Relaxed structures: Cmcm TaB(010) on Fm-3m Au(100)

4 cells of TaB(010) on 5 of Au(100), with [100] along [01-3]; the film is strained by +3.2% and −0.7% in the plane and −0.4% along its normal. The learned potential PET-MAD placed the film on the substrate, for up to three pairs of terminations. DFT then relaxed up to 6 Å on each side of the interface, with the rest of the substrate held and the rest of the film rigid, and the same atoms of each slab alone.

The interface (30 Au, 24 B and 24 Ta atoms), relaxed in r2SCAN+rVV10:
78
Lattice="2.9074 5.8147 0 -5.8147 2.9074 0 0 0 38.4" pbc="T T F"
Au -1.451 1.448 7.352
Au -4.358 4.355 7.352
Au -1.451 4.355 7.352
Au 1.456 4.355 7.352
Au -1.451 7.262 7.352
Au -2.906 2.9 9.389
Au 0.001 2.9 9.389
Au -2.906 5.807 9.389
Au 0.001 5.807 9.389
Au -2.906 8.715 9.389
Au -1.447 1.457 11.456
Au -4.354 4.364 11.456
Au -1.447 4.364 11.456
Au 1.46 4.364 11.456
Au -1.447 7.271 11.456
Au -2.881 2.92 13.511
Au -0.013 2.907 13.51
Au -2.911 5.843 13.512
Au 0.008 5.821 13.468
Au -2.888 8.707 13.513
Au -4.354 4.371 15.482
Au -1.477 1.397 15.566
Au -1.414 4.434 15.564
Au 1.398 4.408 15.574
Au -1.382 7.237 15.575
Au -5.654 2.832 17.596
Au -0.085 2.784 17.582
Au -2.809 3.054 17.579
Au -3.052 5.912 17.599
Au 0.012 5.826 18.14
Ta -0.709 0.793 19.943
Ta -3.688 2.213 19.936
Ta 0.81 3.623 19.936
Ta -2.173 5.042 19.943
B -1.441 2.918 20.765
B -4.348 4.372 20.75
B 0.014 5.825 20.782
B -2.893 7.279 20.76
B 0.02 2.206 21.743
B -2.901 3.63 21.743
B 1.47 5.112 21.724
B -1.442 6.538 21.724
Ta -2.178 1.459 22.473
Ta -5.082 2.92 22.476
Ta -0.702 4.377 22.472
Ta -3.613 5.824 22.476
Ta 0.012 2.191 24.304
Ta -2.892 3.645 24.304
Ta 1.466 5.098 24.305
Ta -1.439 6.552 24.305
B -2.167 1.464 25.015
B -5.074 2.918 25.015
B -0.713 4.371 25.015
B -3.62 5.825 25.015
B -0.714 0.738 26.084
B -3.621 2.192 26.084
B 0.74 3.645 26.084
B -2.167 5.099 26.084
Ta -1.44 2.919 26.793
Ta -4.348 4.373 26.793
Ta 0.013 5.827 26.793
Ta -2.894 7.28 26.793
Ta -0.713 0.737 28.592
Ta -3.62 2.19 28.592
Ta 0.741 3.644 28.592
Ta -2.167 5.098 28.592
B -1.44 2.917 29.326
B -4.348 4.371 29.326
B 0.013 5.824 29.326
B -2.894 7.278 29.326
B 0.012 2.19 30.345
B -2.896 3.644 30.345
B 1.465 5.098 30.345
B -1.442 6.551 30.345
Ta -2.168 1.465 31.052
Ta -5.076 2.918 31.052
Ta -0.715 4.372 31.052
Ta -3.622 5.826 31.052

The strained slab of Cmcm TaB(010) alone (24 B and 24 Ta atoms), relaxed in r2SCAN+rVV10:
48
Lattice="2.9074 5.8147 0 -5.8147 2.9074 0 0 0 25.6" pbc="T T F"
Ta -0.712 0.74 7.265
Ta -3.62 2.193 7.265
Ta 0.739 3.647 7.265
Ta -2.165 5.1 7.265
B -1.44 2.92 7.96
B -4.347 4.374 7.958
B 0.014 5.827 7.959
B -2.893 7.281 7.957
B 0.015 2.193 8.986
B -2.892 3.646 8.986
B 1.468 5.1 8.985
B -1.439 6.554 8.986
Ta -2.166 1.466 9.718
Ta -5.073 2.92 9.717
Ta -0.712 4.373 9.718
Ta -3.62 5.827 9.717
Ta 0.015 2.193 11.556
Ta -2.893 3.647 11.556
Ta 1.468 5.1 11.556
Ta -1.439 6.554 11.556
B -2.166 1.466 12.268
B -5.073 2.919 12.268
B -0.712 4.373 12.268
B -3.619 5.827 12.268
B -0.713 0.74 13.337
B -3.62 2.193 13.337
B 0.741 3.647 13.337
B -2.166 5.101 13.337
Ta -1.439 2.921 14.045
Ta -4.347 4.375 14.045
Ta 0.014 5.828 14.045
Ta -2.893 7.282 14.045
Ta -0.712 0.739 15.845
Ta -3.619 2.192 15.845
Ta 0.742 3.646 15.845
Ta -2.166 5.099 15.845
B -1.439 2.919 16.578
B -4.347 4.372 16.578
B 0.014 5.826 16.578
B -2.893 7.28 16.578
B 0.013 2.192 17.597
B -2.894 3.646 17.597
B 1.466 5.099 17.597
B -1.441 6.553 17.597
Ta -2.167 1.466 18.304
Ta -5.074 2.92 18.304
Ta -0.714 4.374 18.304
Ta -3.621 5.827 18.304

The interface (30 Au, 24 B and 24 Ta atoms), relaxed in r2SCAN+rVV10:
78
Lattice="2.9074 5.8147 0 -5.8147 2.9074 0 0 0 38.4" pbc="T T F"
Au -1.451 1.448 7.404
Au -4.358 4.355 7.404
Au -1.451 4.355 7.404
Au 1.456 4.355 7.404
Au -1.451 7.262 7.404
Au -2.906 2.9 9.441
Au 0.001 2.9 9.441
Au -2.906 5.807 9.441
Au 0.001 5.807 9.441
Au -2.906 8.715 9.441
Au -1.447 1.457 11.508
Au -4.354 4.364 11.508
Au -1.447 4.364 11.508
Au 1.46 4.364 11.508
Au -1.447 7.271 11.508
Au 0.01 5.821 13.524
Au -5.783 2.905 13.564
Au -2.891 2.934 13.565
Au 0.001 2.889 13.563
Au -2.921 5.827 13.562
Au -1.485 1.436 15.614
Au -4.35 4.368 15.638
Au -1.401 4.389 15.607
Au 1.439 4.41 15.607
Au -1.418 7.229 15.61
Au 0.009 5.814 17.664
Au -0.157 2.542 17.769
Au -5.426 2.746 17.762
Au -2.722 3.296 17.77
Au -3.267 5.998 17.762
B -4.345 4.374 19.487
B -1.438 2.919 19.616
B -2.892 7.281 19.616
B 0.016 5.827 19.774
Ta -0.759 0.749 20.136
Ta -3.629 2.142 20.136
Ta 0.753 3.697 20.135
Ta -2.117 5.09 20.135
Ta -4.345 4.373 21.925
Ta -1.438 2.92 21.979
Ta 0.016 5.827 22.037
Ta -2.892 7.281 21.971
B -0.702 0.739 22.637
B -3.623 2.201 22.637
B 0.747 3.639 22.637
B -2.174 5.1 22.637
B -2.159 1.473 23.791
B -5.07 2.924 23.759
B -0.717 4.366 23.791
B -3.62 5.822 23.759
Ta 0.02 2.191 24.471
Ta -2.895 3.649 24.471
Ta 1.473 5.097 24.477
Ta -1.442 6.557 24.477
Ta -2.165 1.466 26.279
Ta -5.072 2.92 26.279
Ta -0.711 4.373 26.279
Ta -3.618 5.827 26.279
B 0.016 2.192 26.973
B -2.891 3.646 26.973
B 1.47 5.099 26.973
B -1.438 6.553 26.973
B -1.438 2.919 28.091
B -4.345 4.373 28.091
B 0.016 5.826 28.091
B -2.891 7.28 28.091
Ta -0.709 0.738 28.738
Ta -3.616 2.192 28.738
Ta 0.745 3.646 28.738
Ta -2.163 5.099 28.738
Ta -1.436 2.919 30.647
Ta -4.343 4.372 30.647
Ta 0.018 5.826 30.647
Ta -2.889 7.28 30.647
B -0.709 0.738 31.009
B -3.616 2.191 31.009
B 0.745 3.645 31.009
B -2.163 5.099 31.009

The strained slab of Cmcm TaB(010) alone (24 B and 24 Ta atoms), relaxed in r2SCAN+rVV10:
48
Lattice="2.9074 5.8147 0 -5.8147 2.9074 0 0 0 25.6" pbc="T T F"
B -1.435 2.921 7.092
B -4.343 4.375 7.092
B 0.018 5.828 7.092
B -2.889 7.282 7.092
Ta -0.709 0.74 7.511
Ta -3.616 2.194 7.511
Ta 0.745 3.648 7.512
Ta -2.162 5.101 7.511
Ta -1.436 2.921 9.421
Ta -4.343 4.375 9.421
Ta 0.018 5.829 9.421
Ta -2.889 7.282 9.421
B -0.709 0.741 10.051
B -3.616 2.194 10.051
B 0.745 3.648 10.051
B -2.162 5.102 10.051
B -2.162 1.467 11.206
B -5.07 2.921 11.206
B -0.709 4.375 11.206
B -3.616 5.828 11.206
Ta 0.018 2.194 11.902
Ta -2.889 3.648 11.902
Ta 1.472 5.102 11.902
Ta -1.435 6.555 11.902
Ta -2.162 1.468 13.706
Ta -5.07 2.921 13.706
Ta -0.709 4.375 13.706
Ta -3.616 5.829 13.706
B 0.018 2.194 14.4
B -2.889 3.647 14.4
B 1.472 5.101 14.4
B -1.435 6.555 14.4
B -1.435 2.921 15.518
B -4.343 4.374 15.518
B 0.018 5.828 15.518
B -2.889 7.282 15.518
Ta -0.707 0.74 16.165
Ta -3.614 2.193 16.165
Ta 0.747 3.647 16.165
Ta -2.16 5.101 16.165
Ta -1.433 2.92 18.074
Ta -4.341 4.374 18.074
Ta 0.02 5.827 18.074
Ta -2.887 7.281 18.074
B -0.707 0.739 18.436
B -3.614 2.193 18.436
B 0.747 3.647 18.436
B -2.16 5.1 18.436
